Relaxed structures from a DFT study of Ge on Hf's site in HfZrO4 (Pc); polar orthorhombic phase, Hf and Zr in alternate (001) planes

They can include metastable forms, forms that only their symmetry keeps from distorting, and reference structures, such as a clean host or a free molecule. Many lattices were held, and may come from another functional. Learned potentials proposed many of the starting structures, and made any amorphous part.

A supercell with the defect (1 Ge, 23 Hf, 96 O and 24 Zr atoms, charge -1, net moment 1 μB), relaxed in HSE06:
144
Lattice="-5.2731 -10.1022 5.0861 -5.25 5.0511 -10.1482 5.2808 -5.0511 -10.1641" pbc="T T T"
Zr -0.13 -1.179 -17.767
O -1.398 -4.866 -16.49
O -1.368 0.192 -16.483
O -0.705 -2.198 -15.96
Hf -2.427 -6.234 -15.236
Hf 0.197 -3.873 -15.231
Hf -2.424 -1.173 -15.228
O -3.816 -5.231 -13.975
O -1.175 -4.88 -13.98
O -3.796 -0.176 -13.96
O -1.169 0.176 -13.959
O -4.549 -7.925 -13.42
O -1.917 -7.228 -13.429
O -4.547 -2.867 -13.431
O 0.714 -2.864 -13.429
O -1.907 -2.181 -13.428
Zr -2.771 -8.919 -12.687
Zr -5.41 -6.245 -12.677
Zr -0.133 -6.244 -12.696
Zr -2.773 -3.864 -12.698
Zr 2.49 -3.861 -12.689
Zr -0.14 -1.179 -12.675
Zr -2.777 1.19 -12.68
O -4.022 -10.285 -11.405
O -1.387 -9.916 -11.418
O -4.034 -5.229 -11.426
O 1.227 -5.231 -11.416
O -1.403 -4.868 -11.437
O 3.846 -4.868 -11.409
O -4.039 -0.179 -11.401
O -1.412 0.175 -11.396
O -3.34 -7.91 -10.869
O -5.969 -7.251 -10.858
O -0.708 -7.249 -10.885
O -3.341 -2.849 -10.898
O 1.916 -2.842 -10.885
O -5.991 -2.208 -10.892
O -0.711 -2.197 -10.868
O -3.344 2.194 -10.867
Hf -2.429 -11.273 -10.153
Hf 0.208 -8.913 -10.151
Hf -2.439 -6.219 -10.163
Hf 2.815 -6.243 -10.159
Hf 0.188 -3.878 -10.156
Hf -5.063 -8.924 -10.132
Hf -5.066 -3.868 -10.146
Hf -2.445 -1.191 -10.124
Hf -5.081 1.178 -10.138
O -3.81 -10.276 -8.88
O -1.186 -9.914 -8.89
O -3.816 -5.234 -8.921
O 1.44 -5.228 -8.894
O -6.455 -4.861 -8.885
O -1.191 -4.901 -8.945
O 4.073 -4.874 -8.893
O -3.814 -0.161 -8.884
O -6.449 0.174 -8.879
O -1.186 0.167 -8.875
O 3.344 -7.229 -8.352
O 0.712 -2.882 -8.355
O -4.544 -2.831 -8.4
O -1.926 -12.273 -8.345
O -4.545 -7.923 -8.32
O 0.708 -7.913 -8.339
O -7.192 -7.237 -8.348
O -1.922 -7.225 -8.34
O -7.195 -2.179 -8.339
O -1.922 -2.189 -8.331
O -4.555 2.187 -8.342
Zr -0.151 -11.285 -7.615
Zr -2.769 -8.909 -7.609
Zr 2.475 -8.909 -7.612
Zr -5.417 -6.214 -7.606
Zr -0.171 -6.185 -7.597
Zr -8.055 -3.869 -7.598
Zr -2.78 -3.908 -7.556
Zr 2.486 -3.877 -7.613
Zr -5.408 -1.194 -7.602
Zr -0.161 -1.213 -7.59
Zr -2.779 1.189 -7.6
O -4.178 -5.082 -6.453
O -1.233 -4.696 -6.446
O -4.046 -10.263 -6.321
O 1.225 -10.29 -6.341
O -1.401 -9.918 -6.333
O 1.283 -5.272 -6.329
O -9.338 -5.229 -6.318
O -6.739 -4.894 -6.326
O -4.049 -0.172 -6.328
O -1.415 0.195 -6.325
O -0.727 -12.299 -5.801
O 1.91 -7.915 -5.788
O -5.972 -7.246 -5.779
O -0.737 -7.231 -5.754
O -8.63 -2.854 -5.784
O 1.914 -2.859 -5.817
O -3.342 -2.832 -5.782
O -5.992 -2.209 -5.806
O -3.351 2.204 -5.791
O -3.312 -7.958 -5.706
O -0.686 -2.139 -5.737
Hf 0.17 -13.979 -5.075
Hf -2.452 -11.274 -5.068
Hf 0.197 -8.94 -5.064
Hf -7.731 -6.23 -5.059
Hf -5.078 -3.896 -5.067
Hf 0.166 -3.901 -5.088
Hf -2.443 -1.177 -5.054
Hf -5.1 -8.922 -5.038
Ge -2.357 -6.565 -4.935
O -3.834 -10.308 -3.794
O -1.198 -9.932 -3.809
O -3.891 -5.254 -3.806
O -9.106 -5.232 -3.798
O -6.492 -4.861 -3.81
O -1.154 -4.853 -3.769
O -3.828 -0.168 -3.805
O -1.199 0.192 -3.797
O -1.929 -12.29 -3.275
O -1.93 -7.27 -3.273
O -7.191 -7.232 -3.264
O -4.551 -2.866 -3.271
O 0.713 -2.864 -3.255
O -1.939 -2.178 -3.253
O -4.576 -7.955 -3.228
Zr -2.789 -3.923 -2.583
Zr -2.815 -8.962 -2.502
Zr -5.407 -6.22 -2.549
Zr -0.138 -6.21 -2.532
Zr -0.167 -1.198 -2.534
O -1.425 -9.942 -1.253
O -4.052 -10.285 -1.245
O -4.037 -5.242 -1.247
O -1.419 -4.874 -1.247
O -3.359 -7.916 -0.706
O -5.987 -7.24 -0.698
O -3.354 -2.863 -0.719
O -0.723 -2.191 -0.702
Hf -2.465 -11.293 0.018
Hf -5.1 -8.922 0.015
Hf -2.456 -6.231 0.009
O -3.839 -10.28 1.273
O -3.835 -5.227 1.271
O -4.579 -7.919 1.813
